Relaxed surfaces of Hg3Zn3S2Se4 (I-42d)

Miller indices refer to the conventional cell with roughly a = 5.9 Å, c = 34.5 Å. A slab's termination, or an adsorbate's site, needn't be the most stable one. Unless it was free, the lattice is the bulk crystal's, which may come from another functional.

A (110) slab (18 Hg, 12 S, 24 Se and 18 Zn atoms), relaxed in r2SCAN:
72
Lattice="8.2863 0 0 -4.1432 17.2611 0 0 0 24.7951" pbc="T T F"
Se 1.937 1.486 6.866
Se 6.079 6.969 6.864
S 1.908 12.936 7.011
Se 6.383 1.614 7.147
Se 2.253 7.126 7.142
S -1.903 13 7.27
Hg 4.131 12.013 7.606
Zn 0.031 0.353 7.747
Hg 4.164 0.417 7.678
Zn 0.031 11.877 7.72
Zn 4.184 5.9 7.846
Hg 0.021 5.991 7.762
Hg 6.126 8.492 9.003
Hg 2.04 2.789 9.145
Zn 2.103 8.508 9.138
Se 0.096 9.956 9.131
Zn 6.225 2.92 9.207
Zn -2.064 14.219 9.232
Hg 2.009 14.297 9.169
Se 4.259 15.73 9.203
S 4.252 4.194 9.316
Se 4.009 10.028 9.403
Se -0.161 15.759 9.485
S -0.121 4.189 9.552
Se 6.084 1.407 11.198
Se 1.931 7.05 11.166
S -2.199 12.847 11.151
Se 6.366 7.102 11.384
Hg 0.018 11.435 11.377
Zn 4.132 11.546 11.361
S 2.193 12.877 11.397
Se 2.199 1.442 11.482
Zn -0.012 5.539 11.47
Hg 4.167 5.651 11.542
Zn -0.006 17.2 11.481
Hg 4.149 17.201 11.489
Hg 2.078 8.571 13.306
Zn 6.209 8.569 13.314
Se 4.271 10.073 13.313
Zn 2.06 14.169 13.325
Hg -2.048 14.281 13.253
Hg 6.233 2.804 13.418
Zn 2.06 2.915 13.434
S 0.121 4.246 13.399
Se 0.151 15.732 13.411
S 4.016 4.216 13.644
Se -0.131 10.038 13.597
Se 4.003 15.681 13.629
S 1.951 12.82 15.244
Se 6.054 7.128 15.31
Se 1.937 1.398 15.393
S -1.963 12.824 15.479
Zn 4.151 5.588 15.563
Hg -0.062 5.667 15.626
Se 2.188 7.1 15.592
Zn 0.01 11.551 15.588
Se 6.311 1.325 15.664
Hg 4.112 11.42 15.65
Zn -4.112 17.138 15.657
Hg -0.089 17.123 15.792
Zn -2.03 14.53 16.949
Zn 2.103 8.984 17.048
Hg 2.092 14.621 17.033
Zn 6.246 3.246 17.076
Hg -2.051 9.047 17.117
Hg 2.06 3.382 17.19
S 4.312 4.369 17.525
Se 0.169 10.245 17.648
Se 4.325 15.757 17.653
S -0.164 4.305 17.784
Se 4.009 10.116 17.929
Se -0.136 15.6 17.931

A (106) slab (30 Hg, 20 S, 40 Se and 30 Zn atoms), relaxed in r2SCAN:
120
Lattice="5.8593 0 0 0 49.272 0 0 0 22.6978" pbc="T T F"
Se 1.416 14.428 6.812
Se 1.409 30.94 6.944
Se 1.253 1.867 6.958
Se 1.25 18.384 7.026
Se 1.692 26.528 6.956
Se 1.573 38.615 7.13
Se 1.654 43.039 7.119
S 1.377 47.203 7.107
Se 1.537 5.848 7.222
S 1.586 9.959 7.187
S 1.285 34.697 7.247
S 1.493 22.127 7.348
Hg 0.486 12.143 7.535
Hg 0.481 24.37 7.639
Hg 0.37 28.659 7.607
Zn 0.271 16.319 7.705
Hg 0.392 40.854 7.672
Zn 0.287 3.902 7.76
Hg 0.199 7.983 7.825
Zn 0.369 36.681 7.809
Hg 0.237 45.096 7.793
Zn 0.326 49.088 7.755
Zn 0.202 20.353 7.891
Zn 0.237 32.798 7.883
Hg 2.735 1.866 9.125
Zn 2.835 9.972 9.132
Hg 2.77 14.158 9.092
Se 4.138 24.393 9.135
Zn 2.849 26.499 9.112
Se 4.268 4.061 9.226
Se 4.291 11.969 9.243
Hg 2.729 18.324 9.187
Zn 2.88 22.26 9.194
Hg 2.744 30.659 9.197
Zn 2.844 38.815 9.197
Se 4.11 40.925 9.227
Hg 2.779 47.008 9.23
Zn 2.771 6.034 9.326
S 4.074 7.993 9.342
S 4.299 20.407 9.303
Hg 2.84 34.662 9.261
Se 4.34 36.86 9.252
Zn 2.778 43.025 9.298
Se 4.423 16.267 9.355
Se 4.29 28.486 9.361
S 4.464 32.641 9.439
Se 4.445 49.087 9.388
S 4.247 44.867 9.471
Se 1.421 26.655 11.14
Se 1.428 10.186 11.188
Zn 5.726 12.1 11.221
Hg 5.798 24.433 11.209
S 1.388 43.044 11.219
S 1.543 5.935 11.349
Hg 5.805 8.008 11.33
Se 1.19 14.179 11.288
Se 1.615 22.338 11.345
Zn 5.775 28.618 11.32
S 1.219 30.571 11.349
Hg 5.811 40.876 11.256
Zn 5.753 44.86 11.283
Hg 5.805 3.862 11.368
Zn 5.753 16.282 11.415
Hg 5.811 20.266 11.442
Zn 5.775 32.524 11.378
Se 1.615 38.804 11.353
Se 1.19 46.963 11.41
Se 1.428 1.684 11.51
S 1.388 18.098 11.478
Hg 5.798 36.709 11.489
Zn 5.726 49.042 11.477
Se 1.421 34.487 11.558
S 4.247 16.275 13.227
Se 4.445 12.055 13.31
S 4.464 28.501 13.258
Se 4.29 32.656 13.337
Se 4.423 44.875 13.343
S 4.074 3.877 13.356
Zn 2.771 5.836 13.372
Zn 2.778 18.117 13.4
Se 4.34 24.282 13.446
Hg 2.84 26.48 13.437
S 4.299 40.735 13.395
Se 4.268 7.809 13.472
Hg 2.779 14.134 13.468
Se 4.11 20.217 13.471
Zn 2.844 22.327 13.501
Hg 2.744 30.483 13.5
Zn 2.88 38.882 13.504
Hg 2.729 42.818 13.51
Se 4.291 49.173 13.455
Zn 2.835 1.898 13.566
Hg 2.735 10.004 13.573
Zn 2.849 34.643 13.586
Se 4.138 36.749 13.563
Hg 2.77 46.984 13.606
Zn 0.237 28.344 14.814
Zn 0.202 40.789 14.807
Hg 0.199 3.887 14.873
Zn 0.287 7.968 14.938
Zn 0.326 12.054 14.943
Hg 0.237 16.046 14.905
Zn 0.369 24.461 14.889
Hg 0.392 20.288 15.025
Zn 0.271 44.823 14.993
Hg 0.37 32.482 15.091
Hg 0.481 36.772 15.059
Hg 0.486 48.999 15.162
S 1.493 39.015 15.35
S 1.586 1.911 15.511
Se 1.537 6.022 15.476
S 1.285 26.445 15.451
S 1.377 13.939 15.591
Se 1.654 18.103 15.579
Se 1.573 22.527 15.568
Se 1.253 10.003 15.74
Se 1.692 34.614 15.741
Se 1.25 42.758 15.672
Se 1.409 30.202 15.754
Se 1.416 46.714 15.886

A (001) slab (6 Hg, 4 S, 8 Se and 6 Zn atoms), relaxed in r2SCAN with the first 12 atoms held:
24
Lattice="5.8593 0 0 0 5.8593 0 0 0 31.3064" pbc="T T F"
Zn 2.93 0 12.683
Hg 0 2.93 12.683
Se 1.663 1.477 14.17
Se 4.197 4.382 14.17
Hg 0 0 15.606
Zn 2.93 2.93 15.701
S 4.395 1.647 16.998
S 1.465 4.212 16.998
Zn 0 2.93 18.295
Hg 2.93 0 18.39
Se 1.267 1.477 19.826
Se 4.592 4.382 19.826
Zn 0 2.93 8.198
S 1.395 1.322 8.29
S 4.464 4.537 8.29
Zn 0 0 9.661
Hg 2.93 2.93 9.708
Se 4.406 1.28 11.193
Se 1.454 4.579 11.193
Zn 0 0 21.339
Hg 2.93 2.93 21.332
Se 4.242 1.107 22.878
Se 1.617 4.752 22.878
Hg 0 2.93 23.121

A (105) slab (18 Hg, 12 S, 24 Se and 18 Zn atoms), relaxed in r2SCAN with the first 27 atoms held:
72
Lattice="5.8593 0 0 -2.9297 22.6389 0 0 0 27.2614" pbc="T T F"
Hg 2.93 11.265 11.256
Zn 2.93 7.069 11.537
Se 4.382 9.055 11.562
S 4.212 5.132 11.815
Se 4.382 1.208 12.068
Zn 2.93 3.195 12.092
Hg 0 21.637 12.373
Se 1.663 19.563 12.518
Hg 0 17.512 12.716
S 1.465 15.385 13.071
Zn 0 13.566 13.209
Se 1.267 11.459 13.326
Se 1.477 7.416 13.494
Zn 0 9.37 13.49
Hg 0 5.245 13.833
S 1.647 3.236 14.049
Hg 0 1.227 14.265
Zn 2.93 19.741 14.607
Se -1.453 21.695 14.603
Se -1.663 17.651 14.771
Zn 2.93 15.545 14.888
S -1.465 13.725 15.027
Hg 2.93 11.598 15.382
Se 4.592 9.548 15.579
Hg 2.93 7.474 15.724
Zn 2.93 3.277 16.005
Se 4.382 5.264 16.029
Se -1.546 12.994 6.974
S 4.234 8.851 7.284
Se 4.332 5.07 7.413
Zn 3.459 10.964 7.617
Se 4.664 0.755 7.933
Zn 3.194 7.063 8.132
Hg 3.308 2.918 8.397
Se 1.315 15.297 8.572
S 1.55 19.044 8.606
Zn -0.105 13.313 8.785
Hg 0.552 21.276 8.773
Se 1.485 11.311 9.058
Hg -0.038 9.235 9.209
Zn 0.265 17.29 9.288
Hg -0.063 5.086 9.575
S 1.547 7.081 9.681
Zn 0.002 0.885 10.039
Se 1.393 2.905 10.185
Se -1.648 21.443 10.299
Zn 2.993 19.275 10.381
Hg 2.785 15.065 10.627
S -1.526 17.418 10.669
Se -1.216 13.319 11.109
S 4.091 1.261 16.295
Se 1.418 19.958 16.578
Zn -0.1 21.897 16.628
Hg -0.111 17.683 16.903
Se 1.663 15.696 17.013
Hg -0.16 13.713 17.244
S 1.466 11.626 17.536
Zn 0.029 9.801 17.672
Hg 0.013 0.636 17.751
Se 1.262 3.398 17.93
Se 1.288 7.632 17.859
Zn -0.005 5.538 17.976
Hg 3.297 19.625 18.293
Zn 3.357 15.771 18.679
S -1.229 21.928 18.666
Zn 3.261 11.809 18.887
Hg 3.007 4.383 19.336
Hg 3.427 7.96 19.314
Se -1.287 17.725 19.351
Se -1.487 13.809 19.541
S -1.279 10.088 19.582
Se 4.774 5.815 20.227
